Relaxed structures from a DFT study of an adatom of Hf on free-standing monolayer 2H-WSe2

They can include metastable forms and reference structures, such as a clean host or a free molecule. Learned potentials proposed many of the starting structures, and made any amorphous part.

A slab (HfSe72W36, charge +2, net moment 2 μB), relaxed in r2SCAN+rVV10:
109
Lattice="19.7951 0 0 -9.8975 17.143 0 0 0 19" pbc="T T F"
Se 3.304 1.908 7.029
Se 6.598 1.909 7.013
Se 9.898 1.907 7.002
Se 13.198 1.908 7.012
Se 16.491 1.908 7.025
Se -1.654 4.757 7.024
Se 1.655 4.756 7.026
Se 4.952 4.759 7.015
Se 8.249 4.762 7.001
Se 11.546 4.762 7
Se 14.843 4.76 7.011
Se -3.301 7.618 7.004
Se 0.001 7.61 7.011
Se 3.302 7.616 7.006
Se 6.601 7.617 7.003
Se 9.897 7.617 7.001
Se 13.194 7.618 7.001
Se -4.951 10.475 7.004
Se -1.65 10.475 7.001
Se 1.652 10.475 7.002
Se 4.952 10.475 7.006
Se 8.251 10.474 7.013
Se 11.542 10.474 7.012
Se -6.603 13.33 7.023
Se -3.305 13.337 7.01
Se 0.001 13.334 7.001
Se 3.307 13.338 7.011
Se 6.605 13.332 7.025
Se 9.896 13.327 7.026
Se -4.949 16.197 7.023
Se -1.649 16.193 7.005
Se 1.65 16.193 7.004
Se 4.951 16.196 7.025
Se 0.001 1.907 7.065
Se -8.245 16.189 7.064
Se 8.247 16.189 7.064
W 0.001 0 8.717
W 3.326 0.02 8.709
W 6.608 0.004 8.68
W 9.898 0.003 8.67
W 13.188 0.004 8.68
W 16.473 0.023 8.708
W 1.679 2.867 8.711
W 4.957 2.861 8.692
W 8.253 2.861 8.672
W 11.544 2.861 8.671
W 14.839 2.862 8.69
W 18.114 2.866 8.708
W 0 5.71 8.688
W 3.308 5.72 8.683
W 6.605 5.715 8.673
W 9.898 5.714 8.668
W 13.191 5.716 8.671
W 16.487 5.721 8.68
W -1.652 8.571 8.671
W 1.652 8.571 8.672
W 4.952 8.569 8.671
W 8.25 8.565 8.673
W 11.545 8.565 8.672
W 14.843 8.57 8.669
W -3.3 11.426 8.67
W 0.001 11.428 8.667
W 3.301 11.427 8.672
W 6.597 11.418 8.682
W 9.897 11.419 8.691
W 13.198 11.417 8.679
W -4.951 14.287 8.686
W -1.648 14.287 8.67
W 1.649 14.288 8.671
W 4.952 14.288 8.688
W 8.256 14.255 8.71
W 11.542 14.252 8.707
Se 6.618 1.909 10.348
Se 9.899 1.906 10.338
Se 13.179 1.91 10.347
Se 4.963 4.775 10.349
Se 8.254 4.764 10.339
Se 11.543 4.764 10.338
Se 14.833 4.776 10.346
Se -3.303 7.629 10.34
Se 0 7.627 10.341
Se 3.303 7.629 10.342
Se 6.6 7.618 10.34
Se 9.898 7.612 10.339
Se 13.195 7.618 10.338
Se -4.942 10.468 10.34
Se -1.647 10.477 10.335
Se 1.648 10.477 10.336
Se 4.942 10.468 10.342
Se 8.243 10.457 10.349
Se 11.553 10.458 10.347
Se -3.291 13.329 10.339
Se 0 13.331 10.336
Se 3.291 13.33 10.341
Se -1.639 16.189 10.34
Se 1.64 16.189 10.341
Se 3.327 1.92 10.377
Se 16.467 1.922 10.375
Se -0.004 1.968 10.368
Se -1.666 4.793 10.358
Se 1.664 4.792 10.36
Se -6.577 13.303 10.357
Se 6.58 13.305 10.36
Se 9.899 13.301 10.376
Se -8.189 16.154 10.362
Se -4.912 16.187 10.359
Se 4.916 16.189 10.357
Se 8.192 16.162 10.366
Hf -9.888 17.138 12

A slab (HfSe72W36, charge +2, net moment 2 μB), relaxed in r2SCAN+rVV10:
109
Lattice="19.7951 0 0 -9.8975 17.143 0 0 0 19" pbc="T T F"
Se 3.294 1.898 7.236
Se 6.597 1.899 7.188
Se 9.9 1.899 7.188
Se 13.202 1.898 7.236
Se 1.641 4.76 7.236
Se 4.945 4.759 7.184
Se 8.248 4.759 7.166
Se 11.552 4.759 7.184
Se 14.855 4.76 7.236
Se -3.293 7.598 7.226
Se -0.006 7.598 7.226
Se 3.294 7.619 7.188
Se 6.597 7.62 7.166
Se 9.9 7.62 7.166
Se 13.203 7.619 7.188
Se -4.947 10.476 7.199
Se -1.649 10.468 7.205
Se 1.649 10.476 7.199
Se 4.946 10.48 7.188
Se 8.248 10.481 7.184
Se 11.551 10.48 7.188
Se -6.613 13.349 7.226
Se -3.305 13.336 7.205
Se 0.007 13.336 7.205
Se 3.315 13.348 7.226
Se 6.595 13.34 7.235
Se 9.902 13.34 7.235
Se -4.969 16.196 7.226
Se -1.649 16.189 7.199
Se 1.671 16.195 7.226
Se -1.649 4.705 7.32
Se -8.296 16.218 7.318
Se 4.997 16.218 7.318
Se -0.014 1.897 7.384
Se 16.51 1.897 7.383
Se 8.248 16.205 7.382
W 8.248 2.862 8.844
W 6.604 5.717 8.836
W 9.892 5.717 8.836
W 4.954 8.569 8.844
W 8.248 8.565 8.836
W 11.543 8.569 8.844
W 3.31 0.005 8.927
W 6.602 0.003 8.868
W 9.894 0.003 8.868
W 13.186 0.005 8.927
W 1.723 2.898 8.935
W 4.97 2.865 8.868
W 11.527 2.865 8.868
W 14.774 2.898 8.935
W 0.011 5.72 8.928
W 3.317 5.727 8.868
W 13.18 5.727 8.868
W 16.486 5.72 8.928
W -1.649 8.572 8.885
W 1.655 8.573 8.868
W 14.842 8.572 8.868
W -3.299 11.428 8.868
W 0.001 11.428 8.868
W 3.301 11.423 8.868
W 6.596 11.407 8.868
W 9.901 11.407 8.868
W 13.196 11.424 8.868
W 8.248 14.2 8.934
W -4.947 14.285 8.884
W -1.649 14.286 8.868
W 1.649 14.285 8.884
W 4.949 14.273 8.927
W 11.548 14.273 8.927
W 16.502 0.003 9.053
W 19.789 0.002 9.054
W 18.146 2.849 9.056
Se 6.623 1.913 10.527
Se 9.874 1.913 10.527
Se 4.98 4.779 10.524
Se 8.248 4.769 10.505
Se 11.517 4.779 10.524
Se 3.319 7.635 10.527
Se 6.606 7.615 10.505
Se 9.891 7.615 10.505
Se 13.178 7.635 10.527
Se 8.248 10.441 10.523
Se -4.948 10.476 10.534
Se -1.649 10.485 10.539
Se 1.65 10.476 10.534
Se 4.945 10.451 10.526
Se 11.552 10.451 10.527
Se -3.291 13.328 10.539
Se -0.007 13.328 10.539
Se -1.649 16.19 10.534
Se 3.388 1.919 10.581
Se 13.109 1.919 10.581
Se -1.649 4.83 10.629
Se 1.707 4.83 10.581
Se 14.79 4.83 10.581
Se -3.31 7.651 10.559
Se 0.012 7.651 10.559
Se -6.576 13.307 10.559
Se 3.277 13.307 10.559
Se 6.567 13.25 10.581
Se 9.929 13.25 10.581
Se -8.189 16.156 10.628
Se -4.915 16.183 10.559
Se 1.616 16.183 10.559
Se 4.891 16.156 10.627
Se 0.217 2.029 10.723
Se 16.28 2.028 10.723
Se 8.248 15.947 10.714
Hf 18.147 0.958 11.834

A slab (HfSe72W36, net moment 4 μB), relaxed in r2SCAN+rVV10:
109
Lattice="19.7951 0 0 -9.8975 17.143 0 0 0 19" pbc="T T F"
Se -0.001 1.903 7.016
Se 3.295 1.903 6.984
Se 6.591 1.904 6.975
Se 9.897 1.903 6.967
Se 13.202 1.904 6.973
Se 16.498 1.904 6.979
Se -1.649 4.761 6.975
Se 1.649 4.759 6.978
Se 4.945 4.756 6.971
Se 8.246 4.758 6.963
Se 11.548 4.758 6.962
Se 14.849 4.757 6.968
Se -3.298 7.62 6.963
Se 0.001 7.615 6.971
Se 3.298 7.619 6.965
Se 6.596 7.616 6.961
Se 9.897 7.615 6.957
Se 13.198 7.616 6.959
Se -4.948 10.477 6.962
Se -1.649 10.479 6.965
Se 1.651 10.479 6.965
Se 4.949 10.478 6.963
Se 8.249 10.473 6.962
Se 11.546 10.473 6.961
Se -6.601 13.334 6.97
Se -3.305 13.34 6.972
Se 0.001 13.337 6.968
Se 3.307 13.34 6.973
Se 6.604 13.335 6.972
Se 9.897 13.324 6.959
Se -8.265 16.194 7.021
Se -4.96 16.198 6.984
Se -1.651 16.192 6.969
Se 1.652 16.192 6.969
Se 4.96 16.198 6.983
Se 8.269 16.198 7.024
W 6.603 0 8.639
W 9.898 0 8.634
W 13.193 0 8.639
W 4.946 2.859 8.646
W 8.248 2.857 8.632
W 11.546 2.858 8.631
W 14.848 2.86 8.643
W -3.302 5.72 8.633
W 0 5.714 8.643
W 3.301 5.721 8.636
W 6.599 5.713 8.629
W 9.897 5.712 8.625
W 13.195 5.714 8.627
W -4.949 8.572 8.626
W -1.651 8.575 8.63
W 1.651 8.575 8.631
W 4.95 8.572 8.628
W 8.248 8.566 8.624
W 11.547 8.566 8.623
W -3.3 11.429 8.63
W 0.001 11.431 8.631
W 3.301 11.429 8.631
W 6.6 11.423 8.63
W 9.898 11.422 8.632
W 13.197 11.422 8.629
W 8.269 14.25 8.639
W 11.53 14.248 8.637
W -4.956 14.288 8.642
W -1.649 14.287 8.634
W 1.65 14.288 8.634
W 4.957 14.289 8.643
W 0.008 0.026 8.691
W 3.302 0.018 8.662
W 16.491 0.024 8.659
W 1.662 2.869 8.66
W 18.128 2.871 8.655
Se 3.307 1.916 10.332
Se 6.604 1.907 10.303
Se 9.898 1.906 10.297
Se 13.191 1.908 10.301
Se 16.486 1.919 10.331
Se -1.661 4.786 10.312
Se 1.659 4.787 10.314
Se 4.953 4.77 10.302
Se 8.25 4.764 10.294
Se 11.545 4.764 10.293
Se 14.841 4.77 10.3
Se -3.302 7.627 10.295
Se 0 7.627 10.298
Se 3.302 7.627 10.297
Se 6.6 7.619 10.292
Se 9.898 7.616 10.29
Se 13.195 7.619 10.29
Se -4.949 10.473 10.293
Se -1.649 10.479 10.295
Se 1.65 10.479 10.296
Se 4.949 10.473 10.295
Se 8.248 10.464 10.293
Se 11.548 10.464 10.293
Se -6.597 13.315 10.304
Se -3.299 13.331 10.298
Se 0.001 13.333 10.299
Se 3.3 13.332 10.299
Se 6.6 13.317 10.305
Se 9.899 13.307 10.322
Se -4.934 16.191 10.311
Se -1.644 16.189 10.302
Se 1.646 16.19 10.302
Se 4.936 16.194 10.31
Se -0.004 2.022 10.408
Se -8.204 16.147 10.365
Se 8.214 16.156 10.357
Hf 0.013 0.056 12.043

A slab (HfSe72W36, net moment 2 μB), relaxed in r2SCAN+rVV10:
109
Lattice="19.7951 0 0 -9.8975 17.143 0 0 0 19" pbc="T T F"
Se 0.001 1.882 6.943
Se 3.3 1.905 6.9
Se 6.597 1.906 6.895
Se 9.898 1.904 6.89
Se 13.199 1.906 6.894
Se 16.496 1.905 6.9
Se -1.649 4.751 6.907
Se 1.65 4.751 6.907
Se 4.949 4.76 6.895
Se 8.248 4.762 6.888
Se 11.548 4.762 6.888
Se 14.847 4.76 6.894
Se -3.297 7.617 6.893
Se 0.001 7.61 6.9
Se 3.299 7.618 6.893
Se 6.599 7.62 6.89
Se 9.898 7.619 6.888
Se 13.198 7.619 6.89
Se -4.949 10.478 6.893
Se -1.649 10.476 6.895
Se 1.651 10.476 6.895
Se 4.951 10.478 6.893
Se 8.251 10.478 6.895
Se 11.546 10.478 6.895
Se -6.607 13.339 6.907
Se -3.306 13.338 6.9
Se 0.001 13.334 6.895
Se 3.308 13.338 6.9
Se 6.609 13.339 6.907
Se 9.898 13.333 6.9
Se -8.267 16.202 6.943
Se -4.958 16.196 6.907
Se -1.651 16.191 6.893
Se 1.652 16.191 6.893
Se 4.959 16.196 6.907
Se 8.269 16.202 6.943
W 0.001 0 8.636
W 3.303 0.024 8.578
W 6.603 0.003 8.562
W 9.898 0.001 8.557
W 13.193 0.003 8.561
W 16.493 0.024 8.578
W 1.673 2.848 8.578
W 18.123 2.848 8.578
W 4.952 2.859 8.564
W 8.25 2.859 8.555
W 11.546 2.859 8.555
W 14.844 2.859 8.564
W 0.001 5.707 8.57
W 3.305 5.716 8.562
W 6.602 5.715 8.555
W 9.898 5.714 8.552
W 13.195 5.715 8.555
W 16.492 5.716 8.562
W -4.949 8.571 8.557
W -1.65 8.571 8.56
W 1.651 8.571 8.56
W 4.95 8.571 8.557
W 8.25 8.569 8.555
W 11.547 8.569 8.555
W -3.299 11.428 8.56
W 0.001 11.429 8.559
W 3.301 11.428 8.56
W 6.6 11.423 8.562
W 9.898 11.426 8.564
W 13.197 11.423 8.562
W -4.954 14.29 8.57
W -1.649 14.287 8.56
W 1.65 14.287 8.56
W 4.956 14.289 8.57
W 8.268 14.271 8.578
W 11.529 14.271 8.578
Se 6.607 1.909 10.226
Se 9.898 1.907 10.221
Se 13.189 1.909 10.226
Se -1.66 4.771 10.234
Se 1.661 4.771 10.234
Se 4.957 4.767 10.226
Se 8.251 4.764 10.22
Se 11.545 4.763 10.219
Se 14.839 4.766 10.226
Se -3.301 7.622 10.225
Se 0.001 7.62 10.227
Se 3.303 7.622 10.225
Se 6.601 7.618 10.221
Se 9.898 7.616 10.22
Se 13.196 7.618 10.221
Se -4.947 10.473 10.225
Se -1.649 10.476 10.224
Se 1.65 10.477 10.224
Se 4.949 10.473 10.225
Se 8.249 10.467 10.226
Se 11.548 10.467 10.226
Se -6.595 13.32 10.234
Se -3.298 13.333 10.227
Se 0.001 13.333 10.224
Se 3.299 13.333 10.226
Se 6.597 13.32 10.234
Se -4.935 16.195 10.234
Se -1.645 16.192 10.225
Se 1.647 16.192 10.225
Se 4.936 16.195 10.234
Se 3.317 1.915 10.259
Se 16.479 1.915 10.258
Se 0 1.951 10.299
Se 9.898 13.313 10.259
Se -8.207 16.167 10.298
Se 8.208 16.168 10.298
Hf 0.001 0 12.112

A slab (HfSe72W36, charge +1, net moment 3 μB), relaxed in r2SCAN+rVV10:
109
Lattice="19.7951 0 0 -9.8975 17.143 0 0 0 19" pbc="T T F"
Se 3.302 1.906 6.945
Se 6.598 1.907 6.935
Se 9.898 1.906 6.928
Se 13.198 1.906 6.935
Se 16.494 1.906 6.945
Se -1.651 4.756 6.946
Se 1.652 4.756 6.946
Se 4.95 4.76 6.935
Se 8.249 4.762 6.926
Se 11.547 4.762 6.926
Se 14.846 4.76 6.935
Se -3.299 7.618 6.931
Se 0.001 7.612 6.937
Se 3.3 7.617 6.931
Se 6.6 7.619 6.928
Se 9.898 7.619 6.926
Se 13.196 7.619 6.928
Se -4.95 10.476 6.931
Se -1.65 10.476 6.93
Se 1.651 10.476 6.93
Se 4.951 10.476 6.931
Se 8.251 10.476 6.935
Se 11.545 10.476 6.935
Se -6.604 13.334 6.946
Se -3.305 13.337 6.937
Se 0 13.334 6.93
Se 3.306 13.337 6.937
Se 6.605 13.334 6.946
Se 9.898 13.331 6.945
Se -4.952 16.195 6.946
Se -1.65 16.192 6.931
Se 1.651 16.192 6.931
Se 4.953 16.195 6.945
Se 0.001 1.895 6.986
Se -8.256 16.195 6.986
Se 8.257 16.195 6.985
W 3.316 0.02 8.624
W 6.605 0.003 8.603
W 9.898 0.002 8.595
W 13.191 0.003 8.602
W 16.48 0.02 8.623
W 1.676 2.861 8.624
W 4.955 2.86 8.609
W 8.251 2.86 8.595
W 11.545 2.86 8.595
W 14.841 2.86 8.608
W 18.12 2.861 8.624
W 0 5.71 8.61
W 3.306 5.718 8.603
W 6.603 5.715 8.595
W 9.898 5.714 8.592
W 13.193 5.715 8.595
W 16.49 5.718 8.602
W -4.95 8.57 8.595
W -1.651 8.571 8.597
W 1.652 8.571 8.597
W 4.951 8.57 8.595
W 8.25 8.568 8.595
W 11.547 8.568 8.595
W -3.3 11.427 8.597
W 0.001 11.428 8.595
W 3.301 11.427 8.597
W 6.599 11.421 8.603
W 9.898 11.423 8.609
W 13.198 11.421 8.603
W -4.952 14.288 8.61
W -1.649 14.287 8.597
W 1.649 14.287 8.597
W 4.953 14.288 8.61
W 8.258 14.261 8.624
W 11.539 14.261 8.624
W 0 0 8.658
Se 3.323 1.918 10.297
Se 6.612 1.909 10.268
Se 9.898 1.907 10.261
Se 13.184 1.909 10.267
Se 16.473 1.918 10.296
Se 0 1.963 10.303
Se -1.661 4.782 10.278
Se 1.662 4.782 10.278
Se 4.959 4.771 10.268
Se 8.252 4.764 10.261
Se 11.544 4.764 10.26
Se 14.837 4.77 10.267
Se -3.302 7.625 10.264
Se 0 7.624 10.265
Se 3.303 7.625 10.265
Se 6.601 7.618 10.261
Se 9.898 7.615 10.261
Se 13.195 7.618 10.261
Se -4.945 10.47 10.264
Se -1.648 10.477 10.262
Se 1.649 10.477 10.262
Se 4.946 10.47 10.264
Se 8.246 10.463 10.268
Se 11.55 10.463 10.268
Se -6.586 13.313 10.278
Se -3.294 13.33 10.265
Se 0.001 13.332 10.262
Se 3.295 13.331 10.265
Se 6.587 13.313 10.278
Se 9.898 13.307 10.296
Se -8.197 16.161 10.303
Se -4.925 16.191 10.278
Se -1.642 16.19 10.264
Se 1.643 16.19 10.264
Se 4.925 16.191 10.277
Se 8.197 16.161 10.303
Hf 0 -0.001 12.074

A slab (HfSe72W36, charge +1, net moment 1 μB), relaxed in r2SCAN+rVV10:
109
Lattice="19.7951 0 0 -9.8975 17.143 0 0 0 19" pbc="T T F"
Se 3.301 1.907 6.933
Se 6.598 1.907 6.92
Se 9.898 1.906 6.912
Se 13.199 1.907 6.919
Se 16.496 1.907 6.932
Se -1.65 4.753 6.936
Se 1.652 4.752 6.936
Se 4.95 4.761 6.922
Se 8.249 4.763 6.912
Se 11.547 4.763 6.912
Se 14.846 4.761 6.921
Se -3.299 7.617 6.918
Se 0.001 7.61 6.925
Se 3.3 7.617 6.919
Se 6.6 7.619 6.915
Se 9.898 7.62 6.914
Se 13.196 7.619 6.915
Se -4.951 10.477 6.919
Se -1.65 10.475 6.917
Se 1.651 10.475 6.917
Se 4.952 10.476 6.919
Se 8.251 10.477 6.924
Se 11.545 10.477 6.924
Se -6.608 13.335 6.936
Se -3.306 13.337 6.924
Se 0.001 13.334 6.916
Se 3.308 13.337 6.923
Se 6.609 13.335 6.935
Se 9.898 13.334 6.94
Se -4.954 16.196 6.932
Se -1.65 16.192 6.915
Se 1.651 16.192 6.915
Se 4.955 16.196 6.931
Se 0.001 1.889 6.979
Se -8.26 16.196 6.98
Se 8.261 16.196 6.979
W 3.317 0.022 8.61
W 6.606 0.003 8.588
W 9.898 0.002 8.579
W 13.191 0.003 8.587
W 16.479 0.022 8.609
W 1.676 2.857 8.614
W 4.956 2.861 8.594
W 8.252 2.86 8.58
W 11.545 2.86 8.58
W 14.841 2.861 8.593
W 18.121 2.857 8.614
W 0.001 5.709 8.599
W 3.306 5.717 8.59
W 6.603 5.715 8.582
W 9.898 5.714 8.578
W 13.193 5.715 8.581
W 16.49 5.717 8.59
W -4.95 8.57 8.583
W -1.65 8.571 8.585
W 1.652 8.571 8.585
W 4.951 8.57 8.583
W 8.25 8.568 8.583
W 11.547 8.568 8.583
W -3.3 11.427 8.584
W 0.001 11.428 8.581
W 3.301 11.427 8.584
W 6.599 11.422 8.592
W 9.898 11.421 8.598
W 13.197 11.422 8.592
W -4.953 14.288 8.597
W -1.648 14.288 8.582
W 1.65 14.288 8.582
W 4.954 14.288 8.597
W 8.256 14.262 8.618
W 11.541 14.263 8.618
W 0.001 0 8.659
Se 9.898 1.907 10.246
Se 8.253 4.763 10.246
Se 11.544 4.763 10.246
Se 6.601 7.617 10.249
Se 9.898 7.614 10.248
Se 13.196 7.617 10.248
Se -1.648 10.477 10.248
Se 1.649 10.477 10.248
Se 0.001 13.333 10.247
Se -1.641 16.191 10.249
Se 1.643 16.191 10.249
Se 3.327 1.919 10.285
Se 6.613 1.909 10.253
Se 13.184 1.909 10.252
Se 16.469 1.919 10.285
Se 0.001 1.964 10.304
Se -1.662 4.781 10.266
Se 1.663 4.781 10.266
Se 4.961 4.77 10.255
Se 14.836 4.77 10.254
Se -3.302 7.624 10.252
Se 0.001 7.624 10.253
Se 3.303 7.624 10.252
Se -4.944 10.47 10.252
Se 4.945 10.47 10.252
Se 8.246 10.462 10.257
Se 11.551 10.462 10.257
Se -6.583 13.312 10.269
Se -3.293 13.331 10.251
Se 3.295 13.331 10.251
Se 6.584 13.312 10.269
Se 9.898 13.304 10.289
Se -8.189 16.161 10.299
Se -4.923 16.192 10.264
Se 4.925 16.192 10.263
Se 8.19 16.161 10.298
Hf 9.898 17.138 12.088

A slab (HfSe72W36, charge +2, net moment 2 μB), relaxed in HSE06:
109
Lattice="19.7233 0 0 -9.8616 17.0809 0 0 0 19" pbc="T T F"
Se 3.292 1.9 7.023
Se 6.574 1.901 7.008
Se 9.862 1.9 6.997
Se 13.151 1.901 7.008
Se 16.432 1.9 7.022
Se -1.647 4.739 7.02
Se 1.649 4.739 7.021
Se 4.934 4.741 7.008
Se 8.219 4.745 6.996
Se 11.505 4.745 6.995
Se 14.791 4.742 7.008
Se -3.288 7.589 6.999
Se 0.001 7.583 7.006
Se 3.29 7.589 7
Se 6.577 7.59 6.997
Se 9.862 7.59 6.996
Se 13.147 7.59 6.997
Se -4.932 10.437 6.999
Se -1.644 10.437 6.997
Se 1.646 10.437 6.997
Se 4.934 10.437 7
Se 8.222 10.437 7.008
Se 11.502 10.437 7.008
Se -6.58 13.283 7.02
Se -3.293 13.289 7.006
Se 0.001 13.286 6.997
Se 3.295 13.289 7.006
Se 6.582 13.283 7.021
Se 9.862 13.279 7.022
Se -4.932 16.138 7.02
Se -1.643 16.134 6.999
Se 1.645 16.134 6.999
Se 4.934 16.138 7.021
Se 0.001 1.898 7.063
Se -8.217 16.131 7.063
Se 8.219 16.131 7.063
W 0.001 -0.001 8.717
W 3.312 0.021 8.702
W 6.585 0.003 8.672
W 9.862 0.002 8.661
W 13.14 0.003 8.672
W 16.414 0.022 8.702
W 1.675 2.855 8.703
W 4.938 2.85 8.683
W 8.223 2.85 8.663
W 11.502 2.85 8.663
W 14.786 2.851 8.683
W 18.049 2.855 8.702
W 0.001 5.69 8.68
W 3.296 5.7 8.673
W 6.581 5.694 8.664
W 9.862 5.693 8.659
W 13.144 5.694 8.663
W 16.429 5.7 8.672
W -1.645 8.54 8.662
W 1.646 8.54 8.663
W 4.934 8.539 8.662
W 8.22 8.535 8.664
W 11.504 8.535 8.663
W 14.791 8.538 8.661
W -3.287 11.385 8.662
W 0.001 11.387 8.659
W 3.289 11.385 8.663
W 6.573 11.377 8.672
W 9.862 11.379 8.683
W 13.151 11.377 8.672
W -4.932 14.235 8.68
W -1.642 14.235 8.662
W 1.643 14.235 8.663
W 4.934 14.235 8.68
W 8.226 14.203 8.702
W 11.499 14.202 8.702
Se 6.594 1.902 10.335
Se 9.862 1.899 10.326
Se 13.131 1.902 10.335
Se 8.224 4.747 10.326
Se 11.501 4.747 10.326
Se -1.659 4.777 10.347
Se 1.66 4.777 10.347
Se 4.945 4.758 10.336
Se 14.78 4.758 10.335
Se -3.291 7.602 10.329
Se 0.001 7.602 10.329
Se 3.292 7.602 10.329
Se 6.577 7.59 10.326
Se 9.862 7.585 10.326
Se 13.148 7.59 10.326
Se -4.923 10.429 10.329
Se -1.641 10.439 10.323
Se 1.642 10.439 10.324
Se 4.924 10.429 10.329
Se 8.213 10.419 10.336
Se 11.512 10.419 10.335
Se -6.553 13.254 10.346
Se -3.277 13.279 10.329
Se 0.001 13.282 10.323
Se 3.279 13.28 10.329
Se 6.555 13.255 10.347
Se -4.894 16.128 10.347
Se -1.632 16.13 10.329
Se 1.633 16.13 10.329
Se 4.896 16.129 10.346
Se 3.316 1.914 10.366
Se 16.408 1.914 10.366
Se 0 1.964 10.355
Se 9.863 13.252 10.366
Se -8.158 16.097 10.354
Se 8.161 16.099 10.355
Hf 0.004 -0.001 12.005

A slab (HfSe72W36, charge +1, net moment 3 μB), relaxed in HSE06:
109
Lattice="19.7233 0 0 -9.8616 17.0809 0 0 0 19" pbc="T T F"
Se 3.289 1.898 6.937
Se 6.573 1.899 6.927
Se 9.862 1.898 6.92
Se 13.151 1.899 6.927
Se 16.435 1.898 6.938
Se -1.645 4.738 6.938
Se 1.646 4.738 6.938
Se 4.932 4.742 6.927
Se 8.219 4.744 6.918
Se 11.505 4.744 6.918
Se 14.792 4.742 6.927
Se -3.288 7.59 6.923
Se 0 7.584 6.929
Se 3.288 7.59 6.923
Se 6.575 7.59 6.92
Se 9.862 7.59 6.918
Se 13.148 7.59 6.92
Se -4.932 10.438 6.923
Se -1.644 10.437 6.922
Se 1.645 10.437 6.922
Se 4.932 10.438 6.923
Se 8.22 10.438 6.927
Se 11.503 10.438 6.927
Se -6.581 13.286 6.938
Se -3.293 13.288 6.928
Se 0 13.286 6.922
Se 3.294 13.288 6.929
Se 6.581 13.286 6.938
Se 9.862 13.282 6.938
Se -4.935 16.136 6.938
Se -1.644 16.133 6.922
Se 1.645 16.133 6.923
Se 4.936 16.136 6.939
Se 0 1.886 6.979
Se -8.228 16.137 6.978
Se 8.228 16.137 6.979
W 3.302 0.02 8.613
W 6.581 0.002 8.59
W 9.862 0.001 8.584
W 13.143 0.002 8.591
W 16.422 0.02 8.613
W 1.669 2.849 8.613
W 4.936 2.849 8.597
W 8.221 2.849 8.584
W 11.503 2.849 8.584
W 14.788 2.849 8.597
W 18.055 2.849 8.613
W 0 5.689 8.598
W 3.293 5.697 8.591
W 6.578 5.694 8.584
W 9.862 5.693 8.581
W 13.145 5.694 8.584
W 16.43 5.697 8.591
W -1.645 8.54 8.586
W 1.645 8.54 8.586
W 4.932 8.539 8.584
W 8.219 8.536 8.584
W 11.504 8.536 8.584
W 14.791 8.539 8.584
W -3.288 11.386 8.585
W 0 11.387 8.583
W 3.288 11.386 8.586
W 6.574 11.38 8.591
W 9.862 11.381 8.597
W 13.149 11.38 8.591
W -4.934 14.235 8.598
W -1.643 14.235 8.585
W 1.643 14.235 8.586
W 4.934 14.235 8.598
W 8.228 14.211 8.613
W 11.495 14.21 8.613
W 0 -0.001 8.651
Se 9.862 1.899 10.246
Se 8.222 4.746 10.246
Se 11.502 4.746 10.246
Se -3.29 7.597 10.249
Se 3.29 7.597 10.249
Se 6.576 7.59 10.246
Se 9.862 7.587 10.246
Se 13.147 7.59 10.246
Se -4.927 10.432 10.249
Se -1.643 10.438 10.247
Se 1.643 10.438 10.247
Se 4.927 10.432 10.249
Se -3.282 13.282 10.25
Se 0 13.283 10.247
Se -1.636 16.131 10.249
Se 1.637 16.131 10.249
Se 3.31 1.91 10.281
Se 6.587 1.901 10.252
Se 13.137 1.901 10.253
Se 16.414 1.911 10.282
Se 0 1.956 10.289
Se -1.656 4.765 10.262
Se 1.656 4.764 10.262
Se 4.941 4.753 10.252
Se 14.783 4.753 10.253
Se 0 7.597 10.25
Se 8.215 10.425 10.253
Se 11.508 10.425 10.253
Se -6.563 13.264 10.262
Se 3.282 13.282 10.25
Se 6.563 13.264 10.262
Se 9.862 13.258 10.281
Se -8.166 16.102 10.288
Se -4.907 16.132 10.262
Se 4.908 16.132 10.262
Se 8.167 16.102 10.289
Hf 0.002 -0.001 12.082
